Relaxed surfaces of CsLuHf2O6 (R-3)

Miller indices refer to the conventional cell with roughly a = 5.6 Å, c = 21.6 Å. A slab's termination, or an adsorbate's site, needn't be the most stable one. Unless it was free, the lattice is the bulk crystal's, which may come from another functional.

A (0001) slab (4 Cs, 8 Hf, 4 Lu and 24 O atoms), relaxed in r2SCAN:
40
Lattice="5.6344 0 0 0 9.7591 0 0 0 30.9145" pbc="T T F"
Cs 0.05 0.026 8.561
O 4.656 4.807 10.746
O 1.857 3.266 10.776
O 1.957 6.531 10.762
O 4.682 8.285 10.838
O 4.788 1.532 10.853
O 1.778 9.702 10.864
Hf 5.633 3.255 11.673
Hf 2.815 8.12 11.736
Hf 2.819 4.869 11.76
Lu 0 6.497 11.789
Lu 2.813 1.627 11.904
Hf 5.628 9.756 12.111
O 3.827 3.352 12.8
O 0.977 4.783 12.766
O 3.662 6.502 12.789
O 0.836 1.68 12.916
O 1.015 8.161 12.902
O 3.757 9.646 12.94
Cs 5.608 3.439 15.419
Cs 2.844 7.947 15.495
O 4.695 1.74 17.974
O 1.802 3.225 18.012
O 1.981 9.705 17.998
O 4.789 4.884 18.125
O 1.84 6.603 18.148
O 4.624 8.034 18.114
Hf 2.824 1.629 18.803
Lu 0.004 -0.001 19.01
Lu 2.817 4.889 19.125
Hf 0.002 3.266 19.178
Hf 5.633 6.516 19.154
Hf 2.819 8.131 19.242
O 3.663 0.094 20.061
O 1.039 1.683 20.051
O 3.77 3.101 20.076
O 0.96 8.12 20.138
O 0.86 4.855 20.153
O 3.796 6.579 20.168
Cs 2.767 1.601 22.354

A (2-1-16) slab (5 Cs, 10 Hf, 5 Lu and 30 O atoms), relaxed in r2SCAN:
50
Lattice="9.7591 0 0 3.253 9.1956 0 0 0 25.6352" pbc="T T F"
O 11.525 7.31 8.203
O 8.02 7.226 8.262
O 1.665 0.658 8.392
O 4.79 0.751 8.53
Cs 7.989 4.27 8.453
Lu 9.76 8.445 8.473
O 8.22 0.818 8.572
O 4.86 7.241 8.571
Hf 3.276 8.524 8.554
Hf 6.485 8.423 8.651
Lu 1.628 1.284 10.502
Hf 4.892 1.271 10.473
O 3.209 8.929 10.506
Hf 8.12 1.11 10.609
O 6.536 2.506 10.616
Cs 3.223 5.653 10.642
O 6.583 8.965 10.55
O 9.74 9.006 10.55
O 9.651 2.616 10.68
O 3.341 2.605 10.765
O 4.831 1.427 12.637
O 8.24 1.512 12.66
O 1.578 1.558 12.716
Hf 9.75 3.007 12.721
Lu 6.506 2.872 12.818
Cs 8.133 7.469 12.818
Hf 3.262 2.737 12.914
O 1.675 4.185 12.919
O 4.772 4.231 12.975
O 8.182 4.316 12.998
O 9.672 3.138 14.87
Cs 9.789 0.09 14.994
O 3.362 3.127 14.955
O 6.476 3.237 15.019
Hf 4.892 4.633 15.026
Lu 1.625 4.459 15.133
O 6.525 5.933 15.085
O 3.297 6.01 15.129
O 9.682 5.974 15.085
Hf 8.121 4.473 15.162
Hf 9.78 6.516 16.985
O 4.792 4.925 17.064
O 8.222 4.992 17.105
Hf 3.23 6.415 17.081
O 11.406 7.698 17.064
Cs 5.024 1.473 17.182
O 11.348 5.085 17.243
Lu 6.505 6.494 17.162
O 4.74 7.628 17.432
O 8.246 7.713 17.374

A (11-20) slab (4 Cs, 8 Hf, 4 Lu and 24 O atoms), relaxed in r2SCAN with the first 14 atoms held:
40
Lattice="7.9621 0 0 -3.9872 8.9074 0 0 0 26.8634" pbc="T T F"
Lu 3.981 0 12.023
Hf 2.529 2.914 12.023
Cs -1.994 4.454 12.023
Hf 1.446 5.993 12.023
O 2.938 4.84 12.87
O 4.212 1.992 12.977
O 1.619 7.785 13.039
O 0.362 5.576 13.824
O 1.756 2.461 13.886
O -0.956 8.521 13.993
Cs 0 0 14.84
Hf 3.44 1.54 14.84
Lu 1.987 4.454 14.84
Hf 0.535 7.368 14.84
O 1.682 2.385 8.329
O 0.214 5.557 8.328
O -1.341 8.368 8.616
Lu 1.669 4.32 9.185
Cs 3.693 8.885 9.183
Hf 3.005 1.337 9.304
Hf 0.123 7.209 9.327
O 4.761 0.281 9.944
O 2.053 6.424 10.136
O 3.476 3.215 10.211
O 2.205 1.042 11.119
O 0.973 4.04 11.203
O -0.386 6.853 11.211
O 4.995 0.414 15.66
O 3.764 3.411 15.744
O 2.367 6.508 15.652
O 2.493 1.239 16.652
O -0.072 6.937 16.727
O 1.207 4.173 16.92
Hf 1.858 6.152 17.536
Hf 2.964 3.117 17.56
Lu 4.3 0.134 17.678
Cs -1.711 4.476 17.681
O 3.322 4.993 18.248
O 4.286 2.068 18.535
O 1.767 7.804 18.536

A (2-1-13) slab (8 Cs, 16 Hf, 8 Lu and 48 O atoms), relaxed in r2SCAN:
80
Lattice="9.7591 0 0 -3.253 15.5884 0 0 0 26.887" pbc="T T F"
Cs -3.12 15.319 8.766
O 4.736 4.504 8.892
O 8.256 4.5 8.869
O 3.113 12.475 9.012
O 6.623 12.508 9.019
O 1.674 4.714 9.27
O -0.002 12.608 9.316
Lu 6.512 3.541 9.509
Hf 3.243 3.496 9.642
Lu 4.871 11.437 9.593
Hf 0.033 3.667 9.693
Hf 1.598 11.399 9.681
Hf -1.608 11.462 9.729
O 1.577 2.147 9.858
O -0.018 10.049 9.892
O 8.254 2.051 10.05
O 4.796 2.085 10.132
O 3.169 9.993 10.119
O 6.575 9.984 10.052
Cs 3.361 7.051 10.27
Cs 1.702 14.714 10.764
O 3.298 3.732 11.62
O -0.095 3.697 11.675
O 6.548 3.657 11.664
O -1.707 11.5 11.701
O 4.911 11.497 11.739
O 1.657 11.562 11.662
Hf 8.131 2.226 12.054
Lu 1.622 2.27 12.103
Lu -0.002 10.04 12.086
Hf 6.494 10.026 12.06
Hf 4.896 2.477 12.161
Hf 3.26 10.281 12.18
O 3.359 1.071 12.638
O 6.472 1.142 12.587
O 1.747 8.866 12.621
O 4.833 8.95 12.569
O -0.073 1.031 12.687
O -1.709 8.835 12.689
Cs 8.103 5.838 13.272
Cs 6.535 13.471 13.615
O 4.774 2.65 14.249
O 8.206 2.69 14.2
O 6.588 10.475 14.198
O 1.661 2.579 14.3
O 0.047 10.359 14.318
O 3.133 10.444 14.266
Hf 3.237 1.244 14.726
Hf 1.62 9.029 14.707
Hf 0.001 1.495 14.833
Lu 6.511 1.451 14.784
Hf -1.615 9.284 14.827
Lu 4.882 9.269 14.801
O -0.031 7.812 15.148
O 8.228 0.024 15.212
O 1.584 0.064 15.223
O 3.222 7.747 15.225
O 6.586 7.81 15.186
O 1.582 15.578 15.267
Cs 3.177 4.596 16.123
Cs 1.519 12.258 16.617
O 3.336 1.636 16.755
O -0.122 1.67 16.837
O -1.695 9.326 16.835
O 1.71 9.316 16.768
O 6.555 1.574 17.029
O 4.898 9.261 16.995
Hf 8.1 0.054 17.194
Hf 4.89 0.225 17.245
Hf 6.487 7.848 17.158
Hf 3.281 7.911 17.206
Lu 0.009 7.873 17.294
Lu 1.621 0.18 17.378
O 4.882 6.702 17.571
O 3.205 14.596 17.617
O 1.766 6.834 17.875
O 8.016 6.802 17.868
O 0.144 14.806 17.995
O 6.382 14.81 18.018
Cs 8 3.991 18.121

A (11-26) slab (5 Cs, 10 Hf, 5 Lu and 30 O atoms), relaxed in r2SCAN:
50
Lattice="9.7591 0 0 3.253 9.1956 0 0 0 28.1475" pbc="T T F"
O 4.865 8.151 8.349
O 8.043 8.595 8.364
O 11.535 9.021 8.49
Hf 6.483 8.312 9.465
Hf 3.298 8.425 9.544
Cs 8.214 4.232 9.562
Lu 9.765 8.617 9.552
O 3.181 6.615 10.425
O 6.63 6.597 10.475
O 9.708 6.655 10.52
O 4.907 8.942 10.841
O 11.487 8.744 11.14
O 8.01 8.881 11.063
Hf 11.373 6.841 11.78
Lu 4.87 6.924 11.883
Cs 3.185 2.163 12.049
Hf 8.143 7.077 11.959
O 8.068 5 12.623
O 11.485 4.933 12.718
O 4.844 4.896 12.772
O 9.788 7.188 13.169
O 3.169 7.115 13.254
O 6.557 7.116 13.283
Hf 6.517 5.06 13.991
Cs 8.133 0.565 14.074
Lu 9.759 5.163 14.074
Hf 3.242 5.265 14.157
O 3.203 3.209 14.864
O 6.59 3.21 14.893
O 9.73 3.137 14.979
O 4.915 5.429 15.375
O 8.033 5.392 15.429
O 11.45 5.325 15.525
Cs 6.574 8.162 16.099
Hf 1.616 3.248 16.189
Lu 4.889 3.401 16.264
Hf 8.145 3.484 16.367
O 8.032 1.581 17.007
O 1.749 1.444 17.085
O 4.852 1.383 17.307
O 9.81 3.67 17.627
O 3.129 3.728 17.673
O 6.578 3.71 17.723
Lu 9.753 1.708 18.595
Hf 6.461 1.9 18.604
Cs 11.305 6.093 18.585
Hf 3.276 2.013 18.683
O 7.983 1.304 19.657
O 1.716 1.73 19.783
O 4.894 2.174 19.799

A (2-1-13) slab (4 Cs, 8 Hf, 4 Lu and 24 O atoms), relaxed in r2SCAN with the first 17 atoms held:
40
Lattice="7.9621 0 0 1.9936 9.5533 0 0 0 26.1503" pbc="T T F"
O 3.75 7.562 10.974
Hf 5.433 8.836 11.345
Lu 3.981 2.492 11.393
Hf 4.522 5.702 11.442
O 6.206 6.976 11.813
O 5.606 3.914 11.913
O 4.931 0.569 11.97
Cs 0 0 12.707
O 5.025 8.984 13.443
O 4.349 5.639 13.501
O 3.75 2.577 13.601
Hf 5.433 3.851 13.971
Lu 5.975 7.061 14.02
Hf 4.522 0.718 14.069
O 6.206 1.992 14.44
O 7.6 8.483 14.539
O 6.925 5.138 14.597
Cs 7.332 5.02 8.276
O 2.265 6.013 8.275
O 3.01 9.459 8.29
O 1.459 3.025 8.657
Lu 3.644 7.549 8.841
Hf 2.252 1.198 9.043
Hf 2.935 4.338 9.062
O 3.961 2.505 9.209
O 5.449 8.951 9.34
O 4.695 5.532 9.388
O 2.268 1.082 11.045
O 2.905 4.434 11.062
Cs 2.036 4.565 15.153
O 4.317 0.645 16.135
O 5.039 4.013 16.058
O 5.742 7.158 16.319
Hf 7.496 8.379 16.5
Lu 6.068 2.065 16.605
Hf 6.705 5.243 16.57
O 8.232 6.565 16.918
Cs 3.613 9.124 17.085
O 6.769 0.142 17.24
O 7.421 3.558 17.266

A (10-11) slab (6 Cs, 12 Hf, 6 Lu and 36 O atoms), relaxed in r2SCAN:
60
Lattice="7.9621 0 0 3.9872 10.5399 0 0 0 30.6653" pbc="T T F"
O 7.526 8.254 8.034
O 4.599 5.225 8.397
Lu 6.055 6.78 8.366
O 6.956 5.427 9.695
Hf 7.763 9.11 9.771
O 9.173 10.492 9.773
Hf 5.225 4.086 9.871
O 3.759 2.747 10.143
O 5.791 7.928 10.102
Cs 9.821 5.109 10.369
Cs 4.063 10.436 10.879
O 6.264 2.625 11
O 8.312 7.768 11.128
Hf 4.606 1.284 11.215
O 7.076 10.362 11.353
O 5.004 5.172 11.535
Hf 6.562 6.567 11.457
O 7.624 5.248 12.7
O 9.633 10.478 12.728
Lu 6.038 3.695 12.951
Lu 7.981 9.073 12.958
O 4.421 2.229 13.146
O 6.359 7.559 13.225
O 6.951 2.357 14.42
O 8.917 7.672 14.411
Hf 5.433 0.958 14.476
Hf 7.438 6.217 14.527
O 5.775 4.925 14.792
O 7.714 10.211 14.811
Cs 1.994 2.258 15.333
Cs 3.987 7.528 15.333
O 8.222 4.844 15.854
O 10.162 10.131 15.873
Hf 8.499 8.838 16.138
O 4.998 2.159 16.245
Hf 6.516 3.558 16.19
O 7.02 7.384 16.254
O 9.577 7.497 17.44
O 7.528 2.286 17.519
Lu 5.911 0.821 17.714
Lu 7.956 5.983 17.707
O 6.304 4.578 17.937
O 8.313 9.808 17.966
O 10.933 9.884 19.131
Hf 9.375 8.488 19.208
O 8.86 4.693 19.312
Hf 7.343 3.232 19.451
O 7.625 7.288 19.537
O 5.686 1.891 19.665
Cs 3.911 4.62 19.787
Cs 6.115 9.946 20.296
O 8.191 1.769 20.522
O 10.146 7.128 20.564
Hf 6.725 0.429 20.794
O 6.764 4.564 20.892
Hf 8.173 5.946 20.895
O 8.981 9.629 20.97
Lu 9.881 8.276 22.299
O 11.337 9.83 22.268
O 8.41 6.801 22.632
